Relaxed surfaces of Te7S2 (C2)

Miller indices refer to the conventional cell with roughly a = 7.8 Å, b = 4.4 Å, c = 16.8 Å, beta = 89.7°. A slab's termination, or an adsorbate's site, needn't be the most stable one. Unless it was free, the lattice is the bulk crystal's, which may come from another functional.

A (110) slab (6 S and 21 Te atoms), relaxed in r2SCAN+rVV10 with the first 9 atoms held:
27
Lattice="4.4552 0 0 -0.0845 16.7816 0 0 0 23.972" pbc="T T F"
Te 3.932 1.959 10.946
Te 3.938 7.366 10.96
S 4.109 13.066 11.242
S 0.946 3.674 11.946
Te 1.263 9.374 11.971
Te 1.265 14.782 11.992
Te 3.929 5.386 12.972
Te 3.994 11.346 13.026
Te 3.932 16.757 12.977
Te 1.838 1.925 7.126
Te 1.807 7.375 7.191
S 1.981 13.029 7.339
S 3.205 3.681 8.062
Te 3.517 14.771 8.094
Te 3.54 9.396 8.162
Te 1.721 5.397 9.103
Te 1.782 11.368 9.137
Te 1.761 16.739 9.114
Te 1.706 1.979 14.778
Te 1.724 7.362 14.768
S 1.854 13.075 15.112
Te 3.507 9.34 15.838
S 3.164 3.682 15.873
Te 3.458 14.823 15.91
Te 1.807 0.042 16.766
Te 1.781 5.431 16.791
Te 1.827 11.351 16.821
